Relaxed surfaces of CoGa2N3 (P-4m2)

Miller indices refer to the conventional cell with roughly a = 3.1 Å, c = 13.2 Å. A slab's termination, or an adsorbate's site, needn't be the most stable one. Unless it was free, the lattice is the bulk crystal's, which may come from another functional.

A (100) slab (16 Co, 32 Ga and 48 N atoms), relaxed in r2SCAN with the first 48 atoms held:
96
Lattice="6.3296 0 0 0 13.059 0 0 0 25.0966" pbc="T T F"
N 1.636 2.022 10.175
N 4.801 2.022 10.175
Ga 0.054 3.134 10.175
Ga 3.219 3.134 10.175
N 1.636 6.53 10.175
N 4.801 6.53 10.175
Ga 0.054 7.66 10.175
Ga 3.219 7.66 10.175
N 1.636 11.037 10.175
N 4.801 11.037 10.175
Co 0.054 12.123 10.175
Co 3.219 12.123 10.175
N 0.065 0 11.757
N 3.229 0 11.757
Co 1.647 0.936 11.757
Co 4.812 0.936 11.757
N 0.065 4.27 11.757
N 3.229 4.27 11.757
Ga 1.647 5.399 11.757
Ga 4.812 5.399 11.757
N 0.065 8.789 11.757
N 3.229 8.789 11.757
Ga 1.647 9.925 11.757
Ga 4.812 9.925 11.757
N 1.658 2.022 13.339
N 4.823 2.022 13.339
Ga 0.075 3.134 13.339
Ga 3.24 3.134 13.339
N 1.658 6.53 13.339
N 4.823 6.53 13.339
Ga 0.075 7.66 13.339
Ga 3.24 7.66 13.339
N 1.658 11.037 13.339
N 4.823 11.037 13.339
Co 0.075 12.123 13.339
Co 3.24 12.123 13.339
N 0.086 0 14.922
N 3.251 0 14.922
Co 1.668 0.936 14.922
Co 4.833 0.936 14.922
N 0.086 4.27 14.922
N 3.251 4.27 14.922
Ga 1.668 5.399 14.922
Ga 4.833 5.399 14.922
N 0.086 8.789 14.922
N 3.251 8.789 14.922
Ga 1.668 9.925 14.922
Ga 4.833 9.925 14.922
N 1.61 2.016 6.989
N 4.775 2.016 6.989
N 1.626 6.541 6.98
N 4.791 6.541 6.98
N 1.574 11.156 7.041
N 4.739 11.156 7.041
Co 0.001 11.954 7.084
Co 3.166 11.954 7.084
Ga 0.028 2.911 7.217
Ga 3.193 2.911 7.217
Ga 0.044 7.442 7.21
Ga 3.208 7.442 7.21
Ga 1.627 5.389 8.541
Ga 4.792 5.389 8.541
N 0.029 13.011 8.54
N 3.194 13.011 8.54
Co 1.604 0.935 8.565
Co 4.769 0.935 8.565
N 0.044 4.283 8.574
N 3.209 4.283 8.574
N 0.041 8.816 8.559
N 3.206 8.816 8.559
Ga 1.623 9.94 8.553
Ga 4.788 9.94 8.553
N 1.668 2.082 16.454
N 4.833 2.082 16.454
N 1.678 6.552 16.524
N 4.842 6.552 16.524
Ga 0.097 7.657 16.548
Ga 3.261 7.657 16.548
N 1.695 11.04 16.543
N 4.86 11.04 16.543
Co 0.101 12.116 16.518
Co 3.266 12.116 16.518
Ga 0.086 3.173 16.557
Ga 3.251 3.173 16.557
Co 1.667 0.741 17.716
Co 4.832 0.741 17.716
Ga 1.674 5.208 17.906
Ga 4.838 5.208 17.906
Ga 1.698 9.69 17.911
Ga 4.863 9.69 17.911
N 0.107 0.064 18.023
N 3.272 0.064 18.023
N 0.091 4.306 18.126
N 3.256 4.306 18.126
N 0.115 8.784 18.133
N 3.28 8.784 18.133

A (116) slab (16 Co, 32 Ga and 48 N atoms), relaxed in r2SCAN:
96
Lattice="4.4909 0 0 0 18.6976 0 0 0 25.1443" pbc="T T F"
N 0.067 6.116 6.985
N 0.034 9.325 7.04
N 0.205 2.87 7.082
N 0.023 12.514 7.121
Ga 0.99 4.535 7.219
Ga 0.937 7.728 7.228
N 4.477 18.635 7.201
Co 1.058 1.297 7.33
Ga 0.924 10.914 7.306
N 4.479 15.672 7.304
Ga 0.949 14.057 7.46
Co 0.814 17.158 7.581
Ga 3.453 2.928 8.556
N 2.331 4.525 8.59
Ga 3.404 6.131 8.551
N 2.29 7.72 8.602
Ga 3.376 9.323 8.607
Co 3.399 18.477 8.622
N 2.348 1.348 8.666
N 2.272 10.915 8.677
Ga 3.371 12.509 8.7
N 2.214 17.067 8.674
N 2.323 14.131 8.751
Co 3.412 15.69 8.762
Co 1.076 16.945 10.149
Ga 1.154 1.388 10.214
N 0.043 2.975 10.201
Ga 1.168 4.555 10.2
N 0.033 6.139 10.18
Ga 1.143 7.735 10.22
N 0.009 9.316 10.235
N 0 18.53 10.197
Ga 1.129 10.916 10.308
N 0.004 12.491 10.305
N 4.458 15.475 10.251
Co 1.144 14.056 10.355
Co 3.334 15.374 11.708
N 2.216 16.932 11.716
N 2.272 1.392 11.794
Ga 3.407 2.969 11.777
N 2.285 4.555 11.776
Ga 3.399 6.144 11.766
N 2.263 7.724 11.796
Ga 3.374 9.324 11.831
N 2.253 13.893 11.809
Ga 3.368 18.487 11.764
N 2.243 10.885 11.873
Co 3.382 12.441 11.868
N 0.027 6.134 13.35
N 0.007 12.33 13.335
Co 1.136 13.782 13.275
N 4.488 15.339 13.27
Ga 1.129 16.899 13.312
N 0.017 18.499 13.347
Ga 1.153 1.381 13.378
N 0.039 2.971 13.367
Ga 1.162 4.557 13.366
Ga 1.122 7.737 13.379
N 4.462 9.292 13.427
Co 1.089 10.85 13.435
Co 3.388 12.168 14.789
N 2.249 13.732 14.838
Ga 3.374 15.307 14.835
Ga 3.413 2.971 14.943
N 2.288 4.551 14.942
Ga 3.4 6.138 14.929
N 2.246 7.693 14.946
N 2.212 10.749 14.892
N 2.254 16.907 14.908
Ga 3.388 18.488 14.923
N 2.278 1.387 14.964
Co 3.321 9.278 14.994
Co 1.166 10.534 16.382
N 0.077 12.093 16.393
Ga 1.125 13.714 16.443
N 0.102 6.178 16.477
Co 1.153 7.747 16.521
N 4.459 9.156 16.47
N 0.026 15.309 16.466
Ga 1.131 16.901 16.536
N 0.044 18.503 16.542
Ga 1.158 1.395 16.593
N 0.085 3.001 16.553
Ga 1.207 4.598 16.587
Co 3.058 9.066 17.563
Ga 3.194 12.167 17.684
Co 3.303 6.229 17.812
N 2.233 10.552 17.84
Ga 3.169 15.31 17.837
Ga 3.235 2.991 17.924
N 2.231 7.589 17.943
Ga 3.182 18.496 17.915
N 2.268 13.71 18.022
N 2.449 4.656 18.061
N 2.279 16.899 18.103
N 2.312 1.41 18.159

A (101) slab (16 Co, 32 Ga and 48 N atoms), relaxed in r2SCAN with the first 32 atoms held:
96
Lattice="6.3296 0 0 3.1433 13.437 0 0 0 25.6261" pbc="T T F"
N 1.636 4.482 11.147
N 4.801 4.482 11.147
N 3.208 11.201 11.147
N 6.373 11.201 11.147
Ga 3.219 5.581 11.414
Ga 6.383 5.581 11.414
Co 4.79 12.111 11.368
Co 7.955 12.111 11.368
N 3.229 1.914 12.153
N 6.394 1.914 12.153
N 4.801 8.863 12.209
N 7.966 8.863 12.209
Ga 1.647 3.011 12.419
Ga 4.812 3.011 12.419
Co 3.219 9.919 12.465
Co 6.383 9.919 12.465
N 3.229 6.305 13.217
N 6.394 6.305 13.217
N 4.801 12.794 13.161
N 7.966 12.794 13.161
Ga 3.24 0.437 13.423
Ga 6.405 0.437 13.423
Ga 4.812 7.409 13.485
Ga 7.977 7.409 13.485
N 1.658 3.737 14.223
N 4.823 3.737 14.223
N 3.229 10.456 14.223
N 6.394 10.456 14.223
Co 4.812 11.365 14.443
Co 7.977 11.365 14.443
Ga 3.24 4.836 14.489
Ga 6.405 4.836 14.489
N 1.603 0.732 7.131
N 4.767 0.732 7.131
N 3.203 7.864 7.069
N 6.368 7.864 7.069
Ga 3.185 1.602 7.499
Ga 6.35 1.602 7.499
Ga 4.785 8.644 7.477
Ga 7.95 8.644 7.477
N 1.623 5.246 8.079
N 4.788 5.246 8.079
Ga 3.206 6.226 8.146
Ga 6.371 6.226 8.146
N 3.139 11.993 8.21
N 6.304 11.993 8.21
Co 4.733 12.794 8.396
Co 7.898 12.794 8.396
N 3.204 2.671 9.084
N 6.369 2.671 9.084
N 4.782 9.665 9.14
N 7.946 9.665 9.14
Ga 1.623 3.821 9.263
Ga 4.788 3.821 9.263
Co 3.198 10.71 9.404
Co 6.363 10.71 9.404
N 1.627 0.119 10.137
N 4.792 0.119 10.137
N 3.213 7.052 10.148
N 6.377 7.052 10.148
Ga 3.211 1.215 10.362
Ga 6.375 1.215 10.362
Ga 4.795 8.104 10.396
Ga 7.96 8.104 10.396
N 3.254 1.176 15.284
N 6.419 1.176 15.284
N 4.818 8.041 15.31
N 7.983 8.041 15.31
Ga 1.671 2.228 15.422
Ga 4.836 2.228 15.422
Co 3.204 9.118 15.516
Co 6.368 9.118 15.516
N 3.257 5.534 16.338
N 6.422 5.534 16.338
N 4.836 12.079 16.27
N 8 12.079 16.27
Ga 1.675 6.672 16.636
Ga 4.839 6.672 16.636
Ga 3.252 13.078 16.576
Ga 6.416 13.078 16.576
Co 4.88 10.481 17.267
Co 8.045 10.481 17.267
Ga 3.26 4.005 17.367
Ga 6.425 4.005 17.367
N 3.298 9.582 17.437
N 6.463 9.582 17.437
N 1.678 3.014 17.477
N 4.843 3.014 17.477
N 0.103 0.419 18.388
N 3.268 0.419 18.388
Ga 1.686 1.297 18.398
Ga 4.85 1.297 18.398
N 1.71 7.313 18.447
N 4.875 7.313 18.447
Co 3.301 8.13 18.555
Co 6.466 8.13 18.555

A (001) slab (4 Co, 8 Ga and 12 N atoms), relaxed in r2SCAN:
24
Lattice="4.4605 0 0 0 4.4909 0 0 0 27.079" pbc="T T F"
N 2.23 2.247 7.168
Co 3.233 1.239 8.029
Co 1.228 3.255 8.029
N 2.23 0.001 9.027
N 0 2.247 9.031
Ga 1.106 1.114 10.146
Ga 3.354 3.379 10.146
N 0 0.001 11.289
N 2.23 2.246 11.273
Ga 3.342 1.127 12.41
Ga 1.118 3.365 12.409
N 2.23 0 13.539
N 0 2.245 13.54
Ga 1.112 1.119 14.67
Ga 3.348 3.371 14.67
N 2.23 2.245 15.791
N 0 4.49 15.806
Ga 3.336 1.131 16.933
Ga 1.124 3.357 16.933
N 2.23 4.489 18.048
N 4.46 2.244 18.052
Co 1.002 1.007 19.05
Co 3.458 3.482 19.05
N 0 4.49 19.911
